Relaxed crystal structures

C10N2SeF6 (P21), relaxed in r2SCAN+D4:
{"group": "P2_1", "cell": {"a": 4.337, "b": 7.724, "c": 14.006, "beta": 94.25}, "sites": [["C", "2a", 0.017, 0, 0.2978], ["C", "2a", 0.0517, 0.7398, 0.1997], ["C", "2a", 0.0758, 0.4882, 0.0971], ["C", "2a", 0.1244, 0.8995, 0.8473], ["C", "2a", 0.1296, 0.9159, 0.2229], ["C", "2a", 0.1471, 0.1473, 0.7416], ["C", "2a", 0.1634, 0.6555, 0.1208], ["C", "2a", 0.178, 0.4135, 0.6405], ["C", "2a", 0.2317, 0.9786, 0.7677], ["C", "2a", 0.2536, 0.2331, 0.6584], ["N", "2a", 0.2869, 0.4851, 0.5644], ["N", "2a", 0.4189, 0.1597, 0.594], ["Se", "2a", 0.5078, 0.8191, 0.4945], ["F", "2a", 0.0945, 0.1641, 0.3155], ["F", "2a", 0.1866, 0.411, 0.0222], ["F", "2a", 0.2089, 0.7389, 0.8699], ["F", "2a", 0.3174, 0.0019, 0.1686], ["F", "2a", 0.362, 0.7321, 0.0663], ["F", "2a", 0.4243, 0.8878, 0.7177]]}

C6H4N6Se2 (P-1), relaxed in r2SCAN+D4:
{"group": "P-1", "cell": {"a": 3.342, "b": 7.601, "c": 8.333, "alpha": 96.55, "beta": 78.83, "gamma": 81.95}, "sites": [["C", "2i", -0.0634, 0.1749, 0.1028], ["C", "2i", -0.0179, 0.0125, 0.1716], ["C", "2i", -0.0447, 0.1611, -0.0703], ["N", "2i", -0.0295, 0.0116, 0.332], ["N", "2i", -0.0808, 0.3031, -0.149], ["N", "2i", -0.1363, 0.3354, 0.1995], ["Se", "2i", 0.038, -0.2199, 0.3644], ["H", "2i", -0.078, 0.3333, 0.3135], ["H", "2i", -0.0881, 0.4474, 0.1471]]}

C6N4Se2Cl2 (P42/m), relaxed in r2SCAN+D4:
{"group": "P4_2/m", "cell": {"a": 8.283, "c": 7.203}, "sites": [["C", "4j", 0.078, 0.1568, 0], ["C", "4j", 0.1702, 0.0151, 0], ["C", "4j", -0.0909, 0.1442, 0], ["N", "4j", 0.3316, 0.0114, 0], ["N", "4j", -0.1914, 0.2705, 0], ["Se", "4j", 0.3905, -0.1946, 0], ["Cl", "4j", 0.1659, 0.3438, 0]]}

C14H8N2Se (P21), relaxed in r2SCAN+D4:
{"group": "P2_1", "cell": {"a": 8.54, "b": 5.876, "c": 13.429, "beta": 127.6}, "sites": [["Se", "2a", 0.3322, -0.0696, 0.3894], ["N", "2a", 0.3949, 0.1486, 0.3272], ["N", "2a", 0.2173, -0.2523, 0.2564], ["C", "2a", 0.3304, 0.0763, 0.2132], ["C", "2a", 0.2339, -0.1471, 0.1747], ["C", "2a", 0.3542, 0.1979, 0.1335], ["C", "2a", 0.1696, -0.2408, 0.0594], ["C", "2a", 0.2912, 0.1023, 0.0191], ["C", "2a", 0.1984, -0.1216, -0.0183], ["C", "2a", 0.3208, 0.2158, -0.0604], ["C", "2a", 0.1414, -0.2154, -0.1324], ["C", "2a", 0.2662, 0.1192, -0.1719], ["C", "2a", 0.1739, -0.1025, -0.2091], ["C", "2a", 0.302, 0.2306, -0.2502], ["C", "2a", 0.1223, -0.1991, -0.3226], ["C", "2a", 0.2529, 0.1299, -0.3576], ["C", "2a", 0.1617, -0.0875, -0.3943], ["H", "2a", 0.4253, 0.3628, 0.1624], ["H", "2a", 0.1014, -0.4073, 0.0324], ["H", "2a", 0.3913, 0.3815, -0.0325], ["H", "2a", 0.0728, -0.3822, -0.1598], ["H", "2a", 0.3698, 0.3974, -0.2225], ["H", "2a", 0.0535, -0.3656, -0.3503], ["H", "2a", 0.2825, 0.2171, -0.4156], ["H", "2a", 0.1238, -0.1662, -0.4794]]}

C13H7N3Se (P21), relaxed in r2SCAN+D4:
{"group": "P2_1", "cell": {"a": 8.279, "b": 5.995, "c": 13.31, "beta": 127.7}, "sites": [["Se", "2a", 0.3398, -0.0529, 0.3946], ["N", "2a", 0.397, 0.1579, 0.3269], ["N", "2a", 0.229, -0.2429, 0.266], ["C", "2a", 0.3336, 0.079, 0.2136], ["C", "2a", 0.2422, -0.1446, 0.1806], ["C", "2a", 0.3529, 0.1948, 0.1303], ["C", "2a", 0.18, -0.2447, 0.0671], ["C", "2a", 0.2904, 0.0944, 0.017], ["C", "2a", 0.205, -0.1305, -0.0137], ["N", "2a", 0.3151, 0.2098, -0.0599], ["C", "2a", 0.1508, -0.2277, -0.1266], ["C", "2a", 0.2624, 0.1126, -0.1657], ["C", "2a", 0.1772, -0.11, -0.2046], ["C", "2a", 0.2941, 0.2322, -0.2448], ["C", "2a", 0.1272, -0.1987, -0.3197], ["C", "2a", 0.2473, 0.139, -0.3531], ["C", "2a", 0.1617, -0.0786, -0.3918], ["H", "2a", 0.4193, 0.3597, 0.1537], ["H", "2a", 0.1169, -0.4115, 0.0438], ["H", "2a", 0.0934, -0.3974, -0.1498], ["H", "2a", 0.3583, 0.3979, -0.2146], ["H", "2a", 0.0638, -0.3654, -0.3477], ["H", "2a", 0.2746, 0.2321, -0.4113], ["H", "2a", 0.1257, -0.1498, -0.4781]]}

C16H8N4Se (P21), relaxed in r2SCAN+D4:
{"group": "P2_1", "cell": {"a": 8.077, "b": 6.142, "c": 15.623, "beta": 128.27}, "sites": [["Se", "2a", 0.3457, -0.012, 0.4142], ["N", "2a", 0.3937, 0.1897, 0.3503], ["N", "2a", 0.2443, -0.2117, 0.3106], ["N", "2a", 0.3184, 0.2041, 0.0221], ["N", "2a", 0.2974, 0.2145, -0.1301], ["C", "2a", 0.3359, 0.1006, 0.2568], ["C", "2a", 0.2542, -0.1226, 0.2355], ["C", "2a", 0.3522, 0.2062, 0.1831], ["C", "2a", 0.1998, -0.2324, 0.1428], ["C", "2a", 0.2981, 0.0968, 0.0904], ["C", "2a", 0.2247, -0.1287, 0.0721], ["C", "2a", 0.1854, -0.2374, -0.0178], ["C", "2a", 0.2753, 0.0994, -0.0645], ["C", "2a", 0.2081, -0.1273, -0.0874], ["C", "2a", 0.1643, -0.2264, -0.1802], ["C", "2a", 0.2538, 0.1168, -0.2182], ["C", "2a", 0.1814, -0.1057, -0.249], ["C", "2a", 0.2831, 0.2374, -0.2855], ["C", "2a", 0.1358, -0.1916, -0.3461], ["C", "2a", 0.2422, 0.1466, -0.3767], ["C", "2a", 0.165, -0.0691, -0.4085], ["H", "2a", 0.4116, 0.3706, 0.1984], ["H", "2a", 0.1438, -0.3985, 0.1279], ["H", "2a", 0.1425, -0.4085, -0.0313], ["H", "2a", 0.1212, -0.3975, -0.1956], ["H", "2a", 0.341, 0.4023, -0.261], ["H", "2a", 0.0795, -0.3577, -0.3687], ["H", "2a", 0.2683, 0.2413, -0.426], ["H", "2a", 0.1327, -0.1378, -0.4813]]}

C15H7N5Se (P21), relaxed in r2SCAN+D4:
{"group": "P2_1", "cell": {"a": 7.876, "b": 6.261, "c": 15.455, "beta": 128.86}, "sites": [["Se", "2a", 0.3455, 0.04, 0.4136], ["N", "2a", 0.3498, 0.2327, 0.3306], ["N", "2a", 0.2816, -0.1829, 0.3262], ["N", "2a", 0.2796, 0.2132, 0.0119], ["N", "2a", 0.2705, 0.2179, -0.1383], ["C", "2a", 0.308, 0.1257, 0.2437], ["C", "2a", 0.2708, -0.1047, 0.2425], ["N", "2a", 0.3049, 0.2269, 0.1667], ["C", "2a", 0.2381, -0.2283, 0.1576], ["C", "2a", 0.2744, 0.108, 0.0856], ["C", "2a", 0.2407, -0.1236, 0.079], ["C", "2a", 0.2169, -0.2362, -0.0063], ["C", "2a", 0.2562, 0.104, -0.0697], ["C", "2a", 0.2201, -0.1254, -0.0831], ["C", "2a", 0.1876, -0.2272, -0.1731], ["C", "2a", 0.2429, 0.1168, -0.2227], ["C", "2a", 0.1921, -0.1071, -0.2469], ["C", "2a", 0.2679, 0.2364, -0.2917], ["C", "2a", 0.1549, -0.1945, -0.3422], ["C", "2a", 0.239, 0.1441, -0.3804], ["C", "2a", 0.1778, -0.0724, -0.4075], ["H", "2a", 0.2222, -0.4009, 0.1561], ["H", "2a", 0.2008, -0.4094, -0.0107], ["H", "2a", 0.1644, -0.3994, -0.1819], ["H", "2a", 0.3146, 0.4019, -0.2703], ["H", "2a", 0.1083, -0.3607, -0.3622], ["H", "2a", 0.2624, 0.2386, -0.4308], ["H", "2a", 0.1516, -0.1422, -0.479]]}

C14H6N6Se (P-1), relaxed in rev-vdW-DF2:
{"group": "P-1", "cell": {"a": 7.156, "b": 6.313, "c": 14.162, "alpha": 86.92, "beta": 83.9, "gamma": 64.38}, "sites": [["Se", "2i", -0.0123, 0.281, 0.4526], ["N", "2i", 0.0336, 0.4149, 0.3429], ["N", "2i", 0.0365, 0.0057, 0.3988], ["N", "2i", 0.1323, 0.3044, 0.1839], ["N", "2i", 0.2323, 0.1898, 0.0292], ["N", "2i", 0.329, 0.0971, -0.1281], ["N", "2i", 0.4228, 0.0253, -0.2875], ["C", "2i", 0.0821, 0.2563, 0.2738], ["C", "2i", 0.0798, 0.0311, 0.3057], ["C", "2i", 0.1208, -0.1397, 0.2369], ["C", "2i", 0.1785, 0.1375, 0.1185], ["C", "2i", 0.1703, -0.088, 0.1431], ["C", "2i", 0.2132, -0.2493, 0.0697], ["C", "2i", 0.2764, 0.0333, -0.04], ["C", "2i", 0.2673, -0.1927, -0.0224], ["C", "2i", 0.3127, -0.3464, -0.099], ["C", "2i", 0.3721, -0.0508, -0.1997], ["C", "2i", 0.367, -0.2788, -0.1888], ["C", "2i", 0.4178, -0.4246, -0.2699], ["C", "2i", 0.4675, -0.116, -0.3599], ["C", "2i", 0.4703, -0.3433, -0.3555], ["H", "2i", 0.1113, -0.3052, 0.2562], ["H", "2i", 0.2019, -0.4158, 0.0853], ["H", "2i", 0.3034, -0.5153, -0.0877], ["H", "2i", 0.4134, -0.5965, -0.2624], ["H", "2i", 0.5074, -0.0498, -0.4288], ["H", "2i", 0.5151, -0.4492, -0.4198]]}

C14H6N6Se (P21), relaxed in r2SCAN+D4:
{"group": "P2_1", "cell": {"a": 7.796, "b": 6.231, "c": 15.491, "beta": 129.96}, "sites": [["Se", "2a", 0.3249, 0.0618, 0.4051], ["N", "2a", 0.29, 0.2517, 0.3092], ["N", "2a", 0.3158, -0.17, 0.3354], ["N", "2a", 0.2344, 0.2166, -0.0046], ["N", "2a", 0.2193, 0.2183, -0.1564], ["C", "2a", 0.2756, 0.1373, 0.2314], ["C", "2a", 0.2884, -0.096, 0.2463], ["N", "2a", 0.2541, 0.236, 0.1482], ["C", "2a", 0.275, -0.2249, 0.1682], ["C", "2a", 0.2488, 0.1124, 0.0756], ["C", "2a", 0.2582, -0.1217, 0.0835], ["C", "2a", 0.2517, -0.2384, 0.0043], ["C", "2a", 0.2307, 0.1037, -0.0795], ["C", "2a", 0.2402, -0.129, -0.0774], ["C", "2a", 0.2362, -0.2362, -0.1578], ["C", "2a", 0.2155, 0.1138, -0.233], ["C", "2a", 0.2237, -0.1166, -0.2372], ["N", "2a", 0.2064, 0.2387, -0.308], ["C", "2a", 0.2201, -0.2122, -0.321], ["C", "2a", 0.2079, 0.1417, -0.383], ["C", "2a", 0.2125, -0.082, -0.3944], ["H", "2a", 0.2802, -0.3991, 0.1738], ["H", "2a", 0.2561, -0.4133, 0.0069], ["H", "2a", 0.2409, -0.411, -0.1582], ["H", "2a", 0.224, -0.3863, -0.3239], ["H", "2a", 0.2054, 0.2466, -0.4399], ["H", "2a", 0.2111, -0.1461, -0.4597]]}

C14H6N6Se (P1), relaxed in r2SCAN+D4:
{"group": "P1", "cell": {"a": 6.41, "b": 6.776, "c": 14.066, "alpha": 99.5, "beta": 94.81, "gamma": 112.07}, "sites": [["C", "1a", 0, 0, 0], ["C", "1a", 0.0029, 0.0909, 0.1639], ["C", "1a", 0.0141, 0.9093, 0.8356], ["C", "1a", 0.0467, 0.8196, 0.6738], ["C", "1a", 0.096, 0.726, 0.5152], ["C", "1a", 0.112, 0.6185, 0.1564], ["C", "1a", 0.1147, 0.5168, 0.982], ["C", "1a", 0.1365, 0.4211, 0.8106], ["C", "1a", 0.1718, 0.3314, 0.6409], ["C", "1a", 0.2184, 0.5651, 0.0776], ["C", "1a", 0.2279, 0.6679, 0.2485], ["C", "1a", 0.2307, 0.4676, 0.9076], ["C", "1a", 0.2598, 0.3741, 0.7389], ["C", "1a", 0.304, 0.286, 0.5734], ["C", "1a", 0.4432, 0.5633, 0.0966], ["C", "1a", 0.4467, 0.6622, 0.2604], ["C", "1a", 0.455, 0.4659, 0.9328], ["C", "1a", 0.4826, 0.3712, 0.77], ["C", "1a", 0.5214, 0.2791, 0.6102], ["C", "1a", 0.67, 0.0696, 0.0538], ["C", "1a", 0.6782, 0.9687, 0.8809], ["C", "1a", 0.7049, 0.8734, 0.7088], ["C", "1a", 0.7557, 0.7804, 0.538], ["C", "1a", 0.778, 0.0131, 0.9783], ["C", "1a", 0.7827, 0.1123, 0.1488], ["C", "1a", 0.7937, 0.9169, 0.8078], ["C", "1a", 0.8301, 0.8247, 0.6398], ["C", "1a", 0.8883, 0.7307, 0.4751], ["H", "1a", 0.0053, 0.3287, 0.6174], ["H", "1a", 0.1575, 0.714, 0.3115], ["H", "1a", 0.2009, 0.6816, 0.4659], ["H", "1a", 0.5047, 0.0778, 0.0398], ["H", "1a", 0.5123, 0.9733, 0.8625], ["H", "1a", 0.5381, 0.7016, 0.3344], ["H", "1a", 0.5393, 0.8752, 0.6868], ["H", "1a", 0.5949, 0.7879, 0.5131], ["H", "1a", 0.8404, 0.6947, 0.3965], ["H", "1a", 0.9428, 0.6175, 0.1417], ["H", "1a", 0.9456, 0.5144, 0.9638], ["H", "1a", 0.9683, 0.4179, 0.7894], ["N", "1a", 0.0968, 0.1301, 0.2579], ["N", "1a", 0.1063, 0.0378, 0.0913], ["N", "1a", 0.1099, 0.95, 0.9284], ["N", "1a", 0.1341, 0.8613, 0.7674], ["N", "1a", 0.1756, 0.77, 0.6084], ["N", "1a", 0.2447, 0.2434, 0.4768], ["N", "1a", 0.5538, 0.6147, 0.1904], ["N", "1a", 0.555, 0.515, 0.0265], ["N", "1a", 0.5727, 0.4178, 0.8645], ["N", "1a", 0.6068, 0.3221, 0.7048], ["N", "1a", 0.6327, 0.2258, 0.5402], ["N", "1a", 0.7025, 0.1699, 0.2284], ["Se", "1a", 0.4653, 0.1862, 0.4257], ["Se", "1a", 0.9067, 0.2006, 0.3286]]}

C14H6N6Se (P-1), relaxed in r2SCAN+D4:
{"group": "P-1", "cell": {"a": 7.145, "b": 6.329, "c": 13.858, "alpha": 86.48, "beta": 89.96, "gamma": 68}, "sites": [["Se", "2i", 0.0412, 0.2592, 0.4524], ["N", "2i", 0.0889, 0.3916, 0.3439], ["N", "2i", 0.0677, -0.0022, 0.4013], ["N", "2i", 0.1622, 0.2946, 0.1851], ["N", "2i", 0.2375, 0.1918, 0.031], ["N", "2i", 0.3127, 0.1083, -0.1255], ["N", "2i", 0.3885, 0.0429, -0.2839], ["C", "2i", 0.1204, 0.2427, 0.2752], ["C", "2i", 0.1084, 0.0235, 0.3083], ["C", "2i", 0.1402, -0.1418, 0.2412], ["C", "2i", 0.1943, 0.1355, 0.1208], ["C", "2i", 0.1836, -0.0874, 0.1473], ["C", "2i", 0.2176, -0.2438, 0.0757], ["C", "2i", 0.2708, 0.041, -0.0367], ["C", "2i", 0.2622, -0.1838, -0.0166], ["C", "2i", 0.2982, -0.333, -0.0913], ["C", "2i", 0.3469, -0.0355, -0.1954], ["C", "2i", 0.3424, -0.2623, -0.1817], ["C", "2i", 0.3833, -0.4036, -0.261], ["C", "2i", 0.4253, -0.0948, -0.3543], ["C", "2i", 0.4264, -0.3198, -0.3474], ["H", "2i", 0.1304, -0.3053, 0.2616], ["H", "2i", 0.2074, -0.4089, 0.0931], ["H", "2i", 0.29, -0.5003, -0.0778], ["H", "2i", 0.3792, -0.5734, -0.2511], ["H", "2i", 0.459, -0.0274, -0.4234], ["H", "2i", 0.4622, -0.4205, -0.4101]]}

C14H6N6Se (P-1), relaxed in r2SCAN+D4:
{"group": "P-1", "cell": {"a": 3.788, "b": 6.305, "c": 28.29, "alpha": 97.41, "beta": 117.63, "gamma": 66.91}, "sites": [["Se", "2i", -0.1058, 0.2771, 0.4699], ["N", "2i", -0.1774, 0.4, 0.4116], ["N", "2i", -0.0679, -0.0013, 0.445], ["N", "2i", -0.1948, 0.2736, 0.3298], ["N", "2i", -0.1984, 0.1415, 0.2508], ["N", "2i", -0.2037, 0.0282, 0.1707], ["N", "2i", -0.2131, -0.0669, 0.0894], ["C", "2i", -0.1646, 0.2339, 0.3769], ["C", "2i", -0.1071, 0.0113, 0.3959], ["C", "2i", -0.0977, -0.1698, 0.3619], ["C", "2i", -0.1758, 0.0981, 0.2974], ["C", "2i", -0.1292, -0.1286, 0.3127], ["C", "2i", -0.1145, -0.3027, 0.2766], ["C", "2i", -0.1802, -0.0263, 0.2167], ["C", "2i", -0.1357, -0.2561, 0.2287], ["C", "2i", -0.1136, -0.4245, 0.1914], ["C", "2i", -0.1831, -0.1334, 0.1356], ["C", "2i", -0.1311, -0.3671, 0.1447], ["C", "2i", -0.0998, -0.5288, 0.1057], ["C", "2i", -0.179, -0.2242, 0.0548], ["C", "2i", -0.1171, -0.4573, 0.0609], ["H", "2i", -0.0695, -0.3355, 0.3732], ["H", "2i", -0.0899, -0.4706, 0.2862], ["H", "2i", -0.0856, -0.5959, 0.1993], ["H", "2i", -0.0663, -0.703, 0.112], ["H", "2i", -0.2024, -0.166, 0.0185], ["H", "2i", -0.0885, -0.5739, 0.0302]]}
